Relaxed structures: R32 Ni3S2(01-12) on Pm-3m HfRu(110)

2 cells of Ni3S2(01-12) on 3 of HfRu(110), with [2-1-10] along [1-11]; the film is strained by −1.5% and −1.9% in the plane and +1.9% along its normal. The learned potential PET-MAD placed the film on the substrate, for up to three pairs of terminations. DFT then relaxed up to 6 Å on each side of the interface, with the rest of the substrate held and the rest of the film rigid, and the same atoms of each slab alone.

The interface (18 Hf, 30 Ni, 18 Ru and 20 S atoms), relaxed in r2SCAN+rVV10:
86
Lattice="3.2194 4.553 0 -6.4389 4.553 0 0 0 40.96" pbc="T T F"
Hf -3.214 2.275 6.802
Hf 0.005 2.275 6.802
Hf -3.214 6.828 6.802
Ru -4.824 4.545 7.026
Ru -1.604 4.545 7.026
Ru 1.615 4.545 7.026
Ru -1.609 2.274 9.143
Hf -6.435 4.551 9.094
Hf -3.216 4.551 9.094
Hf 0.004 4.551 9.094
Ru -4.829 6.827 9.143
Ru -1.609 6.827 9.143
Hf -3.219 2.276 11.428
Hf 0 2.276 11.428
Ru -4.829 4.553 11.428
Ru -1.61 4.553 11.428
Ru 1.61 4.553 11.428
Hf -3.219 6.829 11.428
Hf 0.001 0 13.709
Ru -1.608 2.279 13.679
Ru 1.608 2.277 13.679
Hf -3.219 4.553 13.707
Hf -0.003 4.557 13.703
Ru -1.612 6.83 13.679
Hf -3.227 2.282 15.982
Hf 0.012 2.294 15.982
Ru -1.605 4.548 15.981
Ru -4.829 4.553 15.964
Ru 1.61 4.562 15.955
Hf -3.227 6.816 15.998
Ru -1.666 2.293 18.109
Ru -1.613 6.813 18.096
Hf 0.006 0.096 18.246
Ru -4.78 6.815 18.158
Hf -0.025 4.435 18.369
Hf -3.159 4.59 18.47
S -2.008 7.919 20.118
S 1.331 5.704 20.157
Ni 2.113 3.582 20.387
Ni -4.623 5.458 20.419
Ni -1.115 5.851 20.417
Ni -1.399 3.272 20.466
Ni 0.338 4.493 21.818
Ni -2.91 6.759 21.821
S -0.922 2.877 22.586
S 2.294 3.932 22.629
S -4.162 5.134 22.574
S -0.926 6.204 22.617
Ni 0.239 1.098 23.244
Ni -2.977 3.371 23.218
Ni -0.941 4.543 24.034
Ni -4.164 6.811 24.038
Ni -1.376 2.216 24.747
Ni -4.592 4.486 24.743
S 0.636 1.66 25.47
S -2.58 3.938 25.466
S 0.635 5.081 25.506
S -2.584 7.357 25.506
Ni 1.823 3.367 26.198
Ni -1.396 5.644 26.198
Ni -2.569 2.272 26.94
Ni -5.788 4.549 26.94
Ni 0.22 4.496 27.68
Ni -2.999 6.773 27.68
S -1.006 2.826 28.417
S 2.234 3.953 28.372
S -4.225 5.103 28.417
S -0.985 6.23 28.372
Ni 0.183 1.118 29.111
Ni -3.037 3.394 29.111
Ni -0.97 4.558 29.864
Ni -4.19 6.835 29.864
Ni -1.429 2.223 30.581
Ni -4.648 4.5 30.581
S 0.586 1.711 31.258
S -2.633 3.988 31.258
S 0.609 5.075 31.34
S -2.61 7.352 31.34
Ni 1.784 3.308 32.067
Ni -1.435 5.585 32.067
Ni -2.71 2.412 32.633
Ni -5.929 4.689 32.633
Ni 0.46 4.718 33.494
Ni -2.759 6.995 33.494
S 2.358 3.99 34.175
S -0.861 6.266 34.175

The strained slab of R32 Ni3S2(01-12) alone (30 Ni and 20 S atoms), relaxed in r2SCAN+rVV10:
50
Lattice="3.2194 4.553 0 -6.4389 4.553 0 0 0 28" pbc="T T F"
S 0.665 5.27 6.801
S -2.554 7.546 6.801
Ni 1.95 3.674 7.455
Ni -1.27 5.95 7.455
Ni -2.419 2.264 8.311
Ni -5.639 4.541 8.311
Ni 0.205 4.513 8.897
Ni -3.015 6.789 8.896
S 2.224 3.96 9.628
S -0.996 6.237 9.628
S -0.928 2.828 9.669
S -4.148 5.104 9.669
Ni 0.22 1.106 10.373
Ni -2.999 3.382 10.373
Ni -0.945 4.576 11.083
Ni -4.164 6.853 11.083
Ni -1.36 2.251 11.829
Ni -4.58 4.527 11.829
S 0.649 1.7 12.539
S -2.57 3.977 12.539
S 0.636 5.125 12.562
S -2.583 7.401 12.562
Ni 1.824 3.411 13.255
Ni -1.396 5.688 13.255
Ni -2.568 2.316 13.996
Ni -5.788 4.593 13.996
Ni 0.221 4.54 14.737
Ni -2.998 6.816 14.737
S 2.235 3.997 15.429
S -0.985 6.273 15.429
S -1.005 2.87 15.474
S -4.224 5.147 15.474
Ni 0.184 1.161 16.168
Ni -3.036 3.438 16.168
Ni -0.969 4.602 16.921
Ni -4.189 6.878 16.921
Ni -1.428 2.267 17.638
Ni -4.647 4.543 17.638
S 0.587 1.755 18.315
S -2.632 4.032 18.315
S 0.61 5.119 18.397
S -2.609 7.396 18.397
Ni 1.785 3.352 19.123
Ni -1.435 5.628 19.123
Ni -2.709 2.456 19.69
Ni -5.928 4.733 19.69
Ni 0.461 4.762 20.551
Ni -2.759 7.039 20.551
S 2.359 4.034 21.232
S -0.861 6.31 21.232

The interface (18 Hf, 30 Ni, 18 Ru and 20 S atoms), relaxed in r2SCAN+rVV10:
86
Lattice="3.2194 4.553 0 -6.4389 4.553 0 0 0 40.32" pbc="T T F"
Hf -3.214 2.275 6.837
Hf 0.005 2.275 6.837
Hf -3.214 6.828 6.837
Ru -4.824 4.545 7.061
Ru -1.604 4.545 7.061
Ru 1.615 4.545 7.061
Hf -6.435 4.551 9.129
Hf -3.216 4.551 9.129
Hf 0.004 4.551 9.129
Ru -1.609 2.274 9.178
Ru -4.829 6.827 9.178
Ru -1.609 6.827 9.178
Hf -3.219 2.276 11.463
Hf 0 2.276 11.463
Ru -4.829 4.553 11.463
Ru -1.61 4.553 11.463
Ru 1.61 4.553 11.463
Hf -3.219 6.829 11.463
Ru -1.595 2.274 13.712
Hf -6.422 4.542 13.747
Hf -3.21 4.567 13.739
Hf 0.014 4.552 13.737
Ru -4.817 6.827 13.719
Ru -1.598 6.834 13.716
Hf 0.021 2.249 16.023
Hf -3.186 2.311 16.008
Ru -1.606 4.55 15.967
Ru 1.632 4.54 15.974
Ru -4.791 4.573 16.013
Hf -3.2 6.827 16.084
Ru -1.536 6.84 18.101
Ru -1.611 2.199 18.16
Hf -0.069 4.53 18.176
Ru -4.781 6.895 18.26
Hf -6.337 4.63 18.373
Hf -3.15 4.519 18.542
Ni 1.362 4.494 20.058
Ni -2.938 7.047 20.066
Ni -1.302 3.402 20.519
Ni -4.74 5.616 20.597
S -2.598 5.069 21.135
S 0.649 2.827 21.317
S 0.783 6.221 21.344
S -2.571 8.546 21.491
Ni -1.321 6.726 21.955
Ni 1.915 4.462 22.316
Ni -0.912 2.318 22.828
Ni -4.039 4.513 22.776
Ni 0.274 5.675 23.563
Ni -2.864 7.902 23.607
S -0.872 3.959 24.296
S 2.337 5.105 24.327
S -4.073 6.197 24.278
S -0.867 7.367 24.258
Ni 0.35 2.221 24.985
Ni -2.878 4.488 25.002
Ni 0.762 4.531 25.738
Ni -2.458 6.808 25.738
Ni -1.291 3.349 26.479
Ni -4.51 5.626 26.479
S 0.745 2.791 27.171
S -2.474 5.067 27.171
S 0.763 6.19 27.215
S -2.456 8.466 27.215
Ni 1.971 4.462 27.908
Ni -1.249 6.739 27.908
Ni -0.811 2.231 28.656
Ni -4.03 4.507 28.656
Ni 0.337 5.609 29.377
Ni -2.882 7.886 29.377
S -0.814 3.879 30.126
S 2.365 5.046 30.067
S -4.033 6.156 30.126
S -0.854 7.322 30.067
Ni 0.401 2.141 30.848
Ni -2.818 4.418 30.848
Ni 0.766 4.502 31.544
Ni -2.454 6.779 31.544
Ni -1.224 3.23 32.375
Ni -4.444 5.506 32.375
S 0.841 2.748 32.935
S -2.379 5.024 32.935
S 1.017 6.018 33.199
S -2.203 8.294 33.199
Ni 2.232 4.267 33.46
Ni -0.987 6.544 33.46

The strained slab of R32 Ni3S2(01-12) alone (30 Ni and 20 S atoms), relaxed in r2SCAN+rVV10:
50
Lattice="3.2194 4.553 0 -6.4389 4.553 0 0 0 26.88" pbc="T T F"
Ni 0.518 4.711 6.77
Ni -2.702 6.987 6.77
Ni -1.371 3.456 7.465
Ni -4.59 5.732 7.465
S 0.663 2.866 7.772
S -2.556 5.143 7.772
S -2.478 1.762 8.047
S -5.698 4.038 8.047
Ni 1.949 4.493 8.747
Ni -1.27 6.769 8.747
Ni -0.788 2.247 9.49
Ni -4.007 4.523 9.49
Ni 0.356 5.646 10.205
Ni -2.863 7.923 10.205
S -0.805 3.924 10.921
S 2.398 5.08 10.9
S -4.025 6.2 10.921
S -0.821 7.357 10.9
Ni 0.412 2.202 11.638
Ni -2.807 4.478 11.638
Ni 0.83 4.537 12.361
Ni -2.389 6.813 12.361
Ni -1.222 3.355 13.102
Ni -4.442 5.631 13.102
S 0.814 2.796 13.794
S -2.405 5.072 13.794
S 0.832 6.195 13.839
S -2.388 8.472 13.839
Ni 2.04 4.468 14.532
Ni -1.18 6.744 14.532
Ni -0.742 2.236 15.279
Ni -3.961 4.512 15.279
Ni 0.406 5.615 16
Ni -2.813 7.891 16
S -0.745 3.884 16.749
S 2.434 5.051 16.69
S -3.964 6.161 16.749
S -0.785 7.327 16.69
Ni 0.47 2.147 17.472
Ni -2.75 4.423 17.472
Ni 0.835 4.507 18.167
Ni -2.385 6.784 18.167
Ni -1.156 3.235 18.998
Ni -4.375 5.512 18.998
S 0.909 2.753 19.559
S -2.31 5.029 19.559
S 1.085 6.023 19.822
S -2.134 8.3 19.822
Ni 2.301 4.273 20.084
Ni -0.919 6.549 20.084

The interface (18 Hf, 30 Ni, 18 Ru and 20 S atoms), relaxed in r2SCAN+rVV10:
86
Lattice="3.2194 4.553 0 -6.4389 4.553 0 0 0 40.32" pbc="T T F"
Hf -3.214 2.275 6.897
Hf 0.005 2.275 6.897
Hf -3.214 6.828 6.897
Ru -4.824 4.545 7.121
Ru -1.604 4.545 7.121
Ru 1.615 4.545 7.121
Ru -1.609 2.274 9.238
Hf -6.435 4.551 9.189
Hf -3.216 4.551 9.189
Hf 0.004 4.551 9.189
Ru -4.829 6.827 9.238
Ru -1.609 6.827 9.238
Hf -3.219 2.276 11.523
Hf 0 2.276 11.523
Ru -4.829 4.553 11.523
Ru -1.61 4.553 11.523
Ru 1.61 4.553 11.523
Hf -3.219 6.829 11.523
Hf 0 0.003 13.793
Ru -1.611 2.275 13.789
Ru 1.606 2.28 13.781
Hf -3.218 4.547 13.794
Hf -0.005 4.558 13.796
Ru -1.61 6.828 13.78
Hf -3.224 2.286 16.092
Hf -0.008 2.293 16.079
Ru -1.607 4.548 16.084
Ru -4.831 4.555 16.061
Ru 1.61 4.558 16.087
Hf -3.223 6.813 16.055
Ru -4.774 6.799 18.235
Ru -1.644 6.794 18.175
Ru -1.614 2.318 18.285
Hf 0.021 4.511 18.432
Hf -6.407 4.59 18.355
Hf -3.199 4.552 18.528
S -1.967 7.881 20.341
S 1.548 5.672 20.395
Ni -0.525 6.264 20.424
Ni 2.08 3.661 20.454
S -4.599 6.159 20.543
S -1.457 4.283 20.648
Ni -0.123 2.541 20.721
Ni -3.499 4.489 21.286
Ni 0.281 4.625 22.076
Ni -3.01 6.875 22.066
Ni -1.823 3.394 22.731
Ni -5.125 5.738 22.735
S 0.2 2.885 23.494
S -3.054 5.115 23.484
S 0.197 6.277 23.54
S -3.034 8.552 23.507
Ni 1.411 4.551 24.232
Ni -1.822 6.814 24.209
Ni -1.388 2.332 24.937
Ni -4.624 4.604 24.936
Ni -0.224 5.704 25.689
Ni -3.444 7.98 25.689
S -1.39 3.991 26.425
S 1.812 5.145 26.38
S -4.609 6.268 26.425
S -1.408 7.422 26.38
Ni -0.182 2.264 27.118
Ni -3.401 4.54 27.118
Ni 0.25 4.587 27.859
Ni -2.97 6.864 27.859
Ni -1.812 3.417 28.588
Ni -5.031 5.694 28.588
S 0.215 2.849 29.291
S -3.005 5.126 29.291
S 0.258 6.24 29.327
S -2.962 8.517 29.327
Ni 1.471 4.506 30.029
Ni -1.748 6.783 30.029
Ni -1.37 2.321 30.757
Ni -4.59 4.597 30.757
Ni -0.16 5.611 31.496
Ni -3.38 7.888 31.496
S 1.941 5.091 32.135
S -1.278 7.367 32.135
S -1.266 3.876 32.468
S -4.485 6.152 32.468
Ni -0.06 2.106 32.79
Ni -3.279 4.382 32.79
Ni 0.554 4.29 33.424
Ni -2.665 6.567 33.424

The strained slab of R32 Ni3S2(01-12) alone (30 Ni and 20 S atoms), relaxed in r2SCAN+rVV10:
50
Lattice="3.2194 4.553 0 -6.4389 4.553 0 0 0 26.88" pbc="T T F"
S 1.334 5.705 6.904
S -1.903 7.974 6.898
Ni 2.466 3.99 7.295
S -1.441 4.261 7.257
Ni -0.729 6.297 7.314
S -4.665 6.508 7.253
Ni -0.31 2.354 7.799
Ni -3.538 4.607 7.796
Ni 0.294 4.615 8.66
Ni -2.935 6.882 8.656
Ni -1.875 3.452 9.313
Ni -5.095 5.725 9.318
S 0.165 2.87 10.066
S -3.057 5.144 10.071
S 0.203 6.261 10.146
S -3.018 8.535 10.145
Ni 1.414 4.524 10.836
Ni -1.806 6.8 10.833
Ni -1.398 2.33 11.537
Ni -4.62 4.605 11.54
Ni -0.22 5.691 12.296
Ni -3.439 7.967 12.296
S -1.385 3.978 13.032
S 1.816 5.132 12.988
S -4.605 6.255 13.032
S -1.403 7.408 12.988
Ni -0.178 2.251 13.725
Ni -3.397 4.527 13.725
Ni 0.254 4.574 14.466
Ni -2.965 6.851 14.466
Ni -1.807 3.404 15.195
Ni -5.027 5.681 15.195
S 0.219 2.836 15.899
S -3 5.113 15.899
S 0.262 6.227 15.934
S -2.957 8.503 15.934
Ni 1.476 4.493 16.636
Ni -1.744 6.769 16.636
Ni -1.366 2.307 17.365
Ni -4.585 4.584 17.365
Ni -0.156 5.598 18.104
Ni -3.375 7.875 18.104
S 1.946 5.078 18.742
S -1.274 7.354 18.742
S -1.261 3.862 19.076
S -4.481 6.139 19.076
Ni -0.055 2.092 19.397
Ni -3.275 4.369 19.397
Ni 0.558 4.277 20.031
Ni -2.661 6.554 20.031
